Relaxed structures: Fd-3m LiGa(111) on Im-3m Li(111)

4 cells of LiGa(111) on 3 of Li(111), with [1-10] along [1-21]; the film is strained by −2.0% and −2.0% in the plane and +0.5% along its normal. The learned potential PET-MAD placed the film on the substrate, for up to three pairs of terminations. DFT then relaxed up to 6 Å on each side of the interface, with the rest of the substrate held and the rest of the film rigid, and the same atoms of each slab alone.

The interface (32 Ga and 68 Li atoms), relaxed in r2SCAN+rVV10:
100
Lattice="0 8.5092 0 -7.3692 -4.2546 0 0 0 40.32" pbc="T T F"
Li -4.904 -2.823 7.402
Li -7.361 1.431 7.402
Li -2.448 1.431 7.402
Li -7.362 -1.405 8.742
Li -2.449 -1.405 8.742
Li -4.905 2.849 8.742
Li -7.364 -4.249 9.4
Li -4.908 0.006 9.4
Li -2.451 4.261 9.4
Li -4.906 -2.829 10.428
Li -7.362 1.425 10.428
Li -2.45 1.425 10.428
Li -7.364 -1.415 11.559
Li -2.451 -1.415 11.559
Li -4.907 2.84 11.559
Li -4.913 0 12.432
Li 0 0 12.432
Li -2.456 4.255 12.432
Li -7.358 1.384 13.345
Li -4.986 -2.775 13.38
Li -2.279 1.451 13.504
Li -4.96 2.977 14.461
Li -2.431 6.656 14.615
Li -7.263 -1.274 14.818
Li -4.187 0.254 15.285
Li -0.198 -0.086 15.488
Li -2.553 3.834 15.73
Li -6.809 1.327 16.14
Li -5.154 -2.713 16.262
Li -2.021 1.302 17.341
Li -1.91 6.162 17.383
Li -4.92 3.101 17.536
Li -4.818 -0.236 17.856
Li -0.455 3.742 18.251
Li -0.171 7.861 18.63
Li -3.986 5.598 18.878
Li -6.499 -2.645 19.349
Li -2.829 3.329 19.439
Li -2.747 -0.597 19.64
Li -6.335 1.422 19.588
Ga -1.545 5.682 20.28
Ga -1.464 1.429 20.41
Ga -5.233 3.657 20.398
Ga -5.195 -0.736 20.479
Ga -3.993 1.432 21.143
Ga -0.308 3.566 21.228
Ga -0.315 7.769 21.322
Ga -3.961 5.682 21.43
Li -6.457 -2.81 22.14
Li -6.376 1.414 22.235
Li -2.749 3.506 22.167
Li -2.778 -0.613 22.268
Li -1.518 5.699 23.021
Li -1.489 1.463 23.113
Li -5.205 3.608 23.098
Li -5.211 -0.699 23.15
Ga -3.964 1.471 24.001
Ga -0.288 3.605 24.022
Ga -0.283 7.84 24.028
Ga -3.945 5.715 24.061
Ga -6.428 -2.806 24.911
Ga -2.743 -0.679 24.911
Ga -6.428 1.448 24.911
Ga -2.743 3.576 24.911
Li -5.199 -0.679 25.805
Li -1.515 1.448 25.805
Li -5.199 3.575 25.805
Li -1.515 5.703 25.805
Li -3.97 1.448 26.696
Li -0.286 3.575 26.696
Li -3.97 5.703 26.696
Li -0.286 7.83 26.696
Ga -6.428 -2.807 27.591
Ga -2.743 -0.68 27.591
Ga -6.428 1.448 27.591
Ga -2.743 3.575 27.591
Ga -5.201 -0.68 28.462
Ga -1.517 1.447 28.462
Ga -5.201 3.574 28.462
Ga -1.517 5.701 28.462
Li -3.976 1.447 29.368
Li -0.291 3.575 29.368
Li -3.976 5.702 29.368
Li -0.291 7.829 29.368
Li -6.428 -2.808 30.319
Li -2.743 -0.68 30.319
Li -6.428 1.447 30.319
Li -2.743 3.574 30.319
Ga -5.199 -0.681 31.287
Ga -1.515 1.446 31.287
Ga -5.199 3.574 31.287
Ga -1.515 5.701 31.287
Ga -3.972 1.447 32.005
Ga -0.288 3.574 32.005
Ga -3.972 5.702 32.005
Ga -0.288 7.829 32.005
Li -6.431 -2.804 33.078
Li -2.746 -0.677 33.078
Li -6.431 1.45 33.078
Li -2.746 3.577 33.078

The strained slab of Fd-3m LiGa(111) alone (32 Ga and 32 Li atoms), relaxed in r2SCAN+rVV10:
64
Lattice="0 8.5092 0 -7.3692 -4.2546 0 0 0 26.88" pbc="T T F"
Li -6.159 -2.944 6.475
Li -2.476 -0.817 6.475
Li -6.16 1.311 6.475
Li -2.476 3.437 6.475
Ga -4.929 -0.811 7.624
Ga -1.244 1.316 7.624
Ga -4.929 3.443 7.624
Ga -1.244 5.57 7.623
Ga -3.725 1.274 8.323
Ga -0.04 3.402 8.325
Ga -3.725 5.529 8.325
Ga -0.04 7.656 8.325
Li -6.17 -2.961 9.314
Li -2.485 -0.833 9.315
Li -6.168 1.294 9.315
Li -2.486 3.421 9.315
Li -4.927 -0.81 10.312
Li -1.243 1.318 10.312
Li -4.928 3.446 10.313
Li -1.242 5.573 10.311
Ga -3.689 1.335 11.232
Ga -0.004 3.463 11.233
Ga -3.689 5.59 11.233
Ga -0.005 7.717 11.233
Ga -6.16 -2.944 12.103
Ga -2.475 -0.817 12.103
Ga -6.16 1.31 12.103
Ga -2.475 3.438 12.103
Li -4.931 -0.817 12.998
Li -1.247 1.31 12.998
Li -4.931 3.438 12.998
Li -1.247 5.565 12.998
Li -3.702 1.31 13.889
Li -0.018 3.438 13.889
Li -3.702 5.565 13.889
Li -0.018 7.692 13.889
Ga -6.159 -2.945 14.784
Ga -2.475 -0.817 14.784
Ga -6.159 1.31 14.784
Ga -2.475 3.437 14.784
Ga -4.933 -0.818 15.655
Ga -1.248 1.309 15.655
Ga -4.933 3.436 15.655
Ga -1.248 5.564 15.655
Li -3.708 1.309 16.561
Li -0.023 3.437 16.561
Li -3.708 5.564 16.561
Li -0.023 7.691 16.561
Li -6.16 -2.945 17.512
Li -2.475 -0.818 17.512
Li -6.16 1.309 17.512
Li -2.475 3.437 17.512
Ga -4.931 -0.819 18.479
Ga -1.247 1.309 18.479
Ga -4.931 3.436 18.479
Ga -1.247 5.563 18.479
Ga -3.704 1.309 19.198
Ga -0.019 3.437 19.198
Ga -3.704 5.564 19.198
Ga -0.019 7.691 19.198
Li -6.163 -2.942 20.271
Li -2.478 -0.815 20.271
Li -6.163 1.312 20.271
Li -2.478 3.44 20.271
